Relaxed structures from a DFT study of the Ir vacancy at the coherent twin boundary on (111) in Ir (Fm-3m)

They can include metastable forms and reference structures, such as a clean host or a free molecule. Learned potentials proposed many of the starting structures, and made any amorphous part.

A guest at one site (Ir191), relaxed in r2SCAN:
191
Lattice="8.1569 -4.7094 0 0 9.4187 0 0 0 35.5277" pbc="T T T"
Ir 4.078 -2.355 -0.003
Ir 6.822 -2.397 -0.003
Ir 2.67 0 -0.003
Ir 5.438 0 -0.003
Ir 1.335 2.312 -0.003
Ir 4.078 2.355 -0.003
Ir 6.822 2.397 -0.003
Ir 0 4.709 -0.003
Ir 2.719 4.709 -0.003
Ir 5.487 4.709 -0.003
Ir 1.335 7.107 -0.003
Ir 5.454 -3.149 2.195
Ir 1.341 -0.774 2.186
Ir 4.077 -0.79 2.207
Ir 6.803 -0.783 2.207
Ir 0 1.548 2.186
Ir 2.703 1.561 2.195
Ir 5.434 1.574 2.207
Ir 1.354 3.926 2.207
Ir 4.08 3.919 2.207
Ir 6.816 3.935 2.186
Ir 0 6.297 2.195
Ir 2.723 6.283 2.207
Ir 6.8 -3.926 4.43
Ir 2.714 -1.567 4.426
Ir 5.444 -1.571 4.428
Ir 1.356 0.783 4.43
Ir 4.074 0.781 4.428
Ir 6.796 0.791 4.428
Ir 0 3.134 4.426
Ir 2.713 3.138 4.428
Ir 5.443 3.142 4.426
Ir 1.361 5.5 4.428
Ir 4.083 5.49 4.428
Ir 0 7.852 4.43
Ir 4.072 -2.351 6.628
Ir 6.796 -2.355 6.642
Ir 0 0 6.636
Ir 2.72 0.001 6.642
Ir 5.438 0 6.64
Ir 1.361 2.355 6.642
Ir 4.084 2.358 6.628
Ir 6.798 2.353 6.642
Ir 0 4.702 6.628
Ir 2.719 4.709 6.64
Ir 5.437 4.71 6.642
Ir 1.359 7.063 6.642
Ir 5.438 -3.14 8.869
Ir 1.358 -0.784 8.87
Ir 4.078 -0.785 8.869
Ir 6.797 -0.786 8.869
Ir 0 1.569 8.87
Ir 2.718 1.569 8.869
Ir 5.439 1.57 8.869
Ir 1.359 3.924 8.869
Ir 4.079 3.925 8.869
Ir 6.798 3.925 8.87
Ir 0 6.28 8.869
Ir 2.718 6.28 8.869
Ir 4.078 -2.355 11.099
Ir 6.798 -2.354 11.102
Ir 0 0 11.103
Ir 2.719 -0.001 11.102
Ir 5.438 0 11.099
Ir 1.359 2.355 11.102
Ir 4.079 2.355 11.099
Ir 6.797 2.355 11.102
Ir 0 4.709 11.099
Ir 2.719 4.709 11.099
Ir 5.437 4.709 11.102
Ir 1.36 7.064 11.102
Ir 6.797 -3.924 13.312
Ir 2.72 -1.57 13.312
Ir 5.438 -1.57 13.312
Ir 1.36 0.785 13.312
Ir 4.079 0.785 13.312
Ir 6.797 0.784 13.312
Ir 0 3.14 13.312
Ir 2.719 3.14 13.312
Ir 5.437 3.139 13.312
Ir 1.359 5.494 13.312
Ir 4.078 5.495 13.312
Ir 0 7.849 13.312
Ir 5.438 -3.14 15.538
Ir 1.36 -0.785 15.538
Ir 4.078 -0.785 15.538
Ir 6.797 -0.785 15.538
Ir 0 1.57 15.538
Ir 2.719 1.57 15.538
Ir 5.438 1.57 15.538
Ir 1.359 3.925 15.538
Ir 4.078 3.924 15.538
Ir 6.797 3.924 15.538
Ir 0 6.279 15.538
Ir 2.719 6.279 15.538
Ir 4.078 -2.355 17.76
Ir 6.797 -2.355 17.76
Ir 0 0 17.76
Ir 2.719 0 17.76
Ir 5.438 0 17.76
Ir 1.359 2.355 17.76
Ir 4.078 2.355 17.76
Ir 6.797 2.355 17.76
Ir 0 4.709 17.76
Ir 2.719 4.709 17.76
Ir 5.438 4.709 17.76
Ir 1.359 7.064 17.76
Ir 6.797 -3.924 19.983
Ir 2.719 -1.57 19.983
Ir 5.438 -1.57 19.983
Ir 1.36 0.785 19.983
Ir 4.078 0.785 19.983
Ir 6.797 0.785 19.983
Ir 0 3.139 19.983
Ir 2.719 3.14 19.983
Ir 5.438 3.14 19.983
Ir 1.359 5.494 19.983
Ir 4.078 5.494 19.983
Ir 0 7.849 19.983
Ir 5.437 -3.139 22.209
Ir 1.36 -0.785 22.208
Ir 4.079 -0.785 22.209
Ir 6.797 -0.784 22.209
Ir 0 1.57 22.208
Ir 2.72 1.57 22.209
Ir 5.438 1.57 22.209
Ir 1.359 3.925 22.209
Ir 4.078 3.924 22.209
Ir 6.797 3.924 22.208
Ir 0 6.278 22.209
Ir 2.719 6.279 22.209
Ir 4.079 -2.355 24.422
Ir 6.797 -2.355 24.418
Ir 0 0 24.418
Ir 2.719 0.001 24.418
Ir 5.438 0 24.421
Ir 1.36 2.355 24.418
Ir 4.078 2.355 24.422
Ir 6.798 2.354 24.418
Ir 0 4.709 24.422
Ir 2.719 4.709 24.421
Ir 5.437 4.71 24.418
Ir 1.359 7.063 24.418
Ir 6.798 -3.925 26.65
Ir 2.718 -1.569 26.652
Ir 5.439 -1.57 26.652
Ir 1.358 0.784 26.65
Ir 4.078 0.785 26.652
Ir 6.797 0.786 26.652
Ir 0 3.139 26.652
Ir 2.718 3.139 26.652
Ir 5.438 3.14 26.652
Ir 1.359 5.495 26.652
Ir 4.079 5.494 26.652
Ir 0 7.85 26.65
Ir 4.084 -2.358 28.893
Ir 6.798 -2.353 28.879
Ir 0 0 28.885
Ir 2.72 -0.001 28.879
Ir 5.438 0 28.881
Ir 1.359 2.356 28.879
Ir 4.072 2.351 28.893
Ir 6.796 2.355 28.879
Ir 0 4.716 28.893
Ir 2.719 4.709 28.881
Ir 5.437 4.708 28.879
Ir 1.361 7.064 28.879
Ir 5.443 -3.142 31.095
Ir 1.356 -0.783 31.09
Ir 4.074 -0.781 31.093
Ir 6.796 -0.791 31.093
Ir 0 1.566 31.09
Ir 2.714 1.567 31.095
Ir 5.444 1.571 31.093
Ir 1.361 3.918 31.093
Ir 4.083 3.929 31.093
Ir 6.8 3.926 31.09
Ir 0 6.285 31.095
Ir 2.713 6.281 31.093
Ir 6.816 -3.935 33.335
Ir 2.703 -1.561 33.326
Ir 5.434 -1.574 33.314
Ir 1.341 0.774 33.335
Ir 4.077 0.79 33.314
Ir 6.803 0.783 33.314
Ir 0 3.122 33.326
Ir 2.723 3.136 33.314
Ir 5.454 3.149 33.326
Ir 1.354 5.492 33.314
Ir 4.08 5.5 33.314
Ir 0 7.87 33.335
